Relaxed structures: In0.125Ga0.875As0.1875Sb0.8125/AlSb on GaSb(001)

Each layer is strained to the substrate's lattice, and an alloy is one quasirandom cell.

A superlattice of the two layers (Al24As5Ga20In4Sb43), relaxed in r2SCAN:
96
Lattice="8.6394 0 0 0 8.6394 0 0 0 36.7944" pbc="T T T"
In 8.621 0.009 0.683
Ga 8.623 4.296 0.697
Ga 4.356 0.018 0.794
Ga 4.348 4.302 0.792
Sb 2.124 4.238 2.232
Sb 2.211 0.092 2.309
Sb 6.529 4.323 2.323
Sb 6.451 8.634 2.404
Ga 2.062 2.183 3.881
Ga 6.579 2.178 3.887
In 2.078 6.466 3.895
Ga 6.564 6.46 3.913
As 0 2.164 5.314
Sb 4.319 2.176 5.313
Sb 4.404 6.473 5.443
As 8.551 6.482 5.393
Ga 8.619 0.016 6.709
Ga 8.62 4.31 6.704
Ga 4.332 0.051 6.882
Ga 4.331 4.276 6.875
Sb 2.113 0.023 8.317
Sb 6.523 0.038 8.343
Sb 2.126 4.306 8.291
Sb 6.509 4.291 8.316
Ga 2.163 6.468 9.802
Ga 6.478 6.468 9.803
Ga 2.068 2.183 9.878
Ga 6.577 2.183 9.887
As 8.633 2.251 11.257
Sb 0.001 6.392 11.286
Sb 4.336 2.158 11.351
Sb 4.321 6.48 11.373
In 8.625 0.109 12.771
Ga 8.628 4.205 12.765
Ga 4.346 0.018 12.919
Ga 4.34 4.299 12.907
Sb 2.109 4.213 14.332
Sb 2.198 0.101 14.426
Sb 6.54 4.296 14.405
Sb 6.458 0.009 14.501
Ga 2.071 2.183 16.008
Ga 6.563 2.178 16.002
In 2.044 6.452 15.978
Ga 6.587 6.45 15.975
As 8.632 2.162 17.428
Sb 4.319 2.186 17.452
Sb 4.408 6.453 17.484
As 8.535 6.472 17.513
Al 8.61 0.014 18.792
Al 8.61 4.301 18.801
Al 4.333 0.007 18.962
Al 4.334 4.311 19.015
Sb 2.097 4.321 20.426
Sb 2.107 8.633 20.405
Sb 6.519 0.018 20.452
Sb 6.531 4.299 20.474
Al 2.127 2.153 21.97
Al 6.503 2.153 22.024
Al 2.124 6.482 21.977
Al 6.507 6.483 21.988
Sb 4.302 2.158 23.519
Sb 4.313 6.479 23.507
Sb 0.01 2.156 23.574
Sb -0.001 6.481 23.567
Al 0.002 4.32 25.111
Al 4.313 4.321 25.076
Al 0.002 8.637 25.111
Al 4.313 8.636 25.076
Sb 6.472 0 26.64
Sb 6.471 4.318 26.645
Sb 2.164 8.638 26.646
Sb 2.165 4.319 26.652
Al 2.158 2.155 28.2
Al 6.481 2.155 28.199
Al 2.156 6.483 28.196
Al 6.483 6.483 28.195
Sb 4.319 2.146 29.743
Sb 4.318 6.494 29.733
Sb 0.001 2.156 29.765
Sb 0.002 6.481 29.759
Al 0.007 4.322 31.319
Al 4.317 4.325 31.254
Al 0.006 8.635 31.328
Al 4.318 8.634 31.308
Sb 2.198 4.321 32.842
Sb 6.447 4.331 32.823
Sb 2.174 8.636 32.886
Sb 6.47 8.626 32.868
Al 2.205 2.178 34.419
Al 6.445 2.178 34.371
Al 2.203 6.459 34.425
Al 6.444 6.458 34.419
Sb 8.622 2.248 35.853
Sb 0.001 6.38 35.889
Sb 4.352 2.16 36.013
Sb 4.327 6.479 36.051
